Relaxed surfaces of LaCoAs2 (P4/nmm)

Miller indices refer to the conventional cell with roughly a = 4.1 Å, c = 9.8 Å. A slab's termination, or an adsorbate's site, needn't be the most stable one. Unless it was free, the lattice is the bulk crystal's, which may come from another functional.

A (001) slab (16 As, 8 Co and 8 La atoms), relaxed in r2SCAN with the first 14 atoms held:
32
Lattice="5.5728 0 0 0 5.6699 0 0 0 33.7274" pbc="T T F"
La 0 1.417 13.186
La 2.786 4.252 13.186
As 1.393 0 15.638
As 4.18 0 15.638
As 1.393 2.835 15.638
As 4.18 2.835 15.638
La 2.786 1.417 18.089
La 0 4.252 18.089
As 0 1.417 19.506
As 2.786 4.252 19.506
Co 1.393 0 20.773
Co 4.18 0 20.773
Co 1.393 2.835 20.773
Co 4.18 2.835 20.773
La 2.786 1.417 8.158
La 0 4.252 8.158
As 0 1.417 9.228
As 2.786 4.252 9.228
Co 1.393 0 10.489
Co 4.18 0 10.489
Co 1.393 2.835 10.489
Co 4.18 2.835 10.489
As 2.786 1.417 11.81
As 0 4.252 11.81
As 2.786 1.417 22.03
As 0 4.252 22.03
La 0 1.417 23.499
La 2.786 4.252 23.499
As 1.393 0 25.984
As 4.18 0 25.984
As 1.393 2.835 25.984
As 4.18 2.835 25.984
